Relaxed structures: Fm-3m Pb(110) on Cmc21 HfGeTe4(010)

8 cells of Pb(110) on 3 of HfGeTe4(010), with [1-12] along [10-1]; the film is strained by −1.8% and −3.7% in the plane and +4.1% along its normal. The learned potential PET-MAD placed the film on the substrate, for up to three pairs of terminations. DFT then relaxed up to 6 Å on each side of the interface, with the rest of the substrate held and the rest of the film rigid, and the same atoms of each slab alone.

The interface (Ge18Hf18Pb56Te72), relaxed in r2SCAN+rVV10:
164
Lattice="3.9803 11.0356 0 -11.9408 0 0 0 0 50.4" pbc="T T F"
Te -7.958 10.693 7.269
Te -3.978 10.693 7.269
Te 0.003 10.693 7.269
Te -7.959 2.099 8.515
Te -3.979 2.099 8.515
Te 0.002 2.099 8.515
Te -5.976 8.017 8.857
Te -1.996 8.017 8.857
Te 1.984 8.017 8.857
Hf -9.952 0.031 9.396
Hf -5.972 0.031 9.396
Hf -1.992 0.031 9.396
Te -9.951 4.679 10.522
Te -5.971 4.679 10.522
Te -1.991 4.679 10.522
Ge -7.963 7.636 10.621
Ge -3.983 7.636 10.621
Ge -0.003 7.636 10.621
Ge -9.952 2.111 11.299
Ge -5.972 2.111 11.299
Ge -1.992 2.111 11.299
Te -7.961 10.209 11.404
Te -3.981 10.209 11.404
Te -0.001 10.209 11.404
Hf -7.961 5.528 12.524
Hf -3.98 5.528 12.524
Hf 0 5.528 12.524
Te -7.961 2.525 13.047
Te -3.98 2.525 13.047
Te 0 2.525 13.047
Te -5.97 7.589 13.355
Te -1.99 7.589 13.355
Te 1.99 7.589 13.355
Te -9.951 5.193 14.689
Te -5.97 5.193 14.689
Te -1.99 5.193 14.689
Te -5.97 10.711 15.307
Te -1.99 10.711 15.307
Te 1.99 10.711 15.307
Te -9.951 2.071 16.641
Te -5.97 2.071 16.641
Te -1.99 2.071 16.641
Te -7.961 8.043 16.949
Te -3.98 8.043 16.949
Te 0 8.043 16.949
Hf -7.961 0.01 17.472
Hf -3.98 0.01 17.472
Hf 0 0.01 17.472
Te -7.961 4.68 18.621
Te -3.98 4.68 18.621
Te 0 4.68 18.621
Ge -5.97 7.607 18.695
Ge -1.99 7.607 18.695
Ge 1.99 7.607 18.695
Ge -7.961 2.09 19.398
Ge -3.98 2.09 19.398
Ge 0 2.09 19.398
Te -5.97 10.198 19.472
Te -1.99 10.198 19.472
Te 1.99 10.198 19.472
Hf -5.97 5.528 20.621
Hf -1.99 5.528 20.621
Hf 1.99 5.528 20.621
Te -9.951 2.525 21.145
Te -5.97 2.525 21.145
Te -1.99 2.525 21.145
Te -7.961 7.589 21.453
Te -3.98 7.589 21.453
Te 0 7.589 21.453
Te -7.961 5.193 22.787
Te -3.98 5.193 22.787
Te 0 5.193 22.787
Te -7.961 10.711 23.404
Te -3.98 10.711 23.404
Te 0 10.711 23.404
Te -7.961 2.071 24.738
Te -3.98 2.071 24.738
Te 0 2.071 24.738
Te -5.97 8.043 25.046
Te -1.99 8.043 25.046
Te 1.99 8.043 25.046
Hf -2 11.032 25.537
Hf 1.999 11.029 25.536
Hf -5.97 11.025 25.552
Ge -7.959 7.608 26.836
Ge -3.974 7.616 26.839
Ge 0 7.575 26.831
Te -9.917 4.691 26.898
Te -5.941 4.697 26.882
Te -1.972 4.699 26.876
Ge -5.969 2.063 27.437
Ge -1.938 2.056 27.435
Ge -9.95 2.053 27.455
Te -7.963 10.214 27.539
Te -3.973 10.219 27.535
Te 0.002 10.194 27.502
Hf -7.928 5.508 28.948
Hf -3.957 5.523 28.928
Hf -0.01 5.486 28.925
Te -7.946 2.427 29.222
Te -3.941 2.437 29.193
Te 0.01 2.44 29.243
Te 1.952 7.625 29.357
Te -5.957 7.672 29.353
Te -1.989 7.66 29.374
Pb 1.097 10.611 30.743
Te -5.895 4.713 31.045
Te -9.848 4.681 31.077
Te -1.943 4.88 31.115
Pb -7.924 9.243 31.694
Pb -6.048 1.585 31.86
Pb -1.522 9.287 32.039
Pb -1.498 2.086 32.31
Pb -5.142 7.505 32.42
Pb 1.182 7.305 32.47
Pb -8.673 2.674 33.191
Pb -10.841 0.563 33.449
Pb -1.962 6.665 33.912
Pb -3.965 10.149 34.084
Pb -3.918 1.498 34.294
Pb 0.206 4.168 34.293
Pb -7.854 7.044 34.266
Pb -5.861 4.3 34.376
Pb 2.033 9.899 34.368
Pb -1.069 9.668 35.759
Pb -2.851 4.223 35.934
Pb -4.733 7.083 35.935
Pb -6.896 1.504 36.041
Pb -0.808 1.478 36.015
Pb -8.863 4.24 35.998
Pb 0.994 7.082 36.004
Pb -6.798 9.707 36.055
Pb -9.839 1.492 37.813
Pb -3.869 1.492 37.813
Pb -5.859 4.251 37.813
Pb 0.112 4.251 37.813
Pb -7.849 7.01 37.813
Pb -1.879 7.01 37.813
Pb -3.869 9.769 37.813
Pb 2.102 9.769 37.813
Pb -6.853 1.49 39.63
Pb -0.883 1.49 39.63
Pb -8.843 4.249 39.63
Pb -2.873 4.249 39.63
Pb -4.863 7.008 39.63
Pb 1.107 7.008 39.63
Pb -6.853 9.767 39.63
Pb -0.883 9.767 39.63
Pb -9.839 1.486 41.495
Pb -3.869 1.486 41.495
Pb -5.859 4.245 41.495
Pb 0.112 4.245 41.495
Pb -7.849 7.004 41.495
Pb -1.879 7.004 41.495
Pb -3.869 9.763 41.495
Pb 2.102 9.763 41.495
Pb -6.851 1.488 43.087
Pb -0.881 1.488 43.087
Pb -8.842 4.247 43.087
Pb -2.871 4.247 43.087
Pb -4.861 7.005 43.087
Pb 1.109 7.005 43.087
Pb -6.851 9.764 43.087
Pb -0.881 9.764 43.087

The strained slab of Fm-3m Pb(110) alone (Pb56), relaxed in r2SCAN+rVV10:
56
Lattice="3.9803 11.0356 0 -11.9408 0 0 0 0 24" pbc="T T F"
Pb -6.843 1.541 6.719
Pb -0.872 1.541 6.719
Pb -8.833 4.3 6.719
Pb -2.862 4.3 6.719
Pb -4.852 7.059 6.719
Pb 1.118 7.059 6.719
Pb -6.843 9.818 6.719
Pb -0.872 9.818 6.719
Pb -9.829 1.543 8.323
Pb -3.859 1.543 8.323
Pb -5.849 4.302 8.323
Pb 0.122 4.302 8.323
Pb -7.839 7.061 8.323
Pb -1.868 7.061 8.323
Pb -3.859 9.819 8.323
Pb 2.112 9.819 8.323
Pb -6.843 1.543 10.13
Pb -0.873 1.543 10.13
Pb -8.834 4.302 10.13
Pb -2.863 4.302 10.13
Pb -4.853 7.061 10.13
Pb 1.117 7.061 10.13
Pb -6.843 9.82 10.13
Pb -0.873 9.82 10.13
Pb -9.829 1.545 11.999
Pb -3.859 1.545 11.999
Pb -5.849 4.304 11.999
Pb 0.121 4.304 11.999
Pb -7.839 7.063 11.999
Pb -1.869 7.063 11.999
Pb -3.859 9.822 11.999
Pb 2.111 9.822 11.999
Pb -6.843 1.542 13.816
Pb -0.873 1.542 13.816
Pb -8.834 4.301 13.816
Pb -2.863 4.301 13.816
Pb -4.853 7.06 13.816
Pb 1.117 7.06 13.816
Pb -6.843 9.819 13.816
Pb -0.873 9.819 13.816
Pb -9.829 1.539 15.681
Pb -3.859 1.539 15.681
Pb -5.849 4.298 15.681
Pb 0.121 4.298 15.681
Pb -7.839 7.057 15.681
Pb -1.869 7.057 15.681
Pb -3.859 9.816 15.681
Pb 2.112 9.816 15.681
Pb -6.842 1.54 17.273
Pb -0.871 1.54 17.273
Pb -8.832 4.299 17.273
Pb -2.861 4.299 17.273
Pb -4.851 7.058 17.273
Pb 1.119 7.058 17.273
Pb -6.842 9.817 17.273
Pb -0.871 9.817 17.273
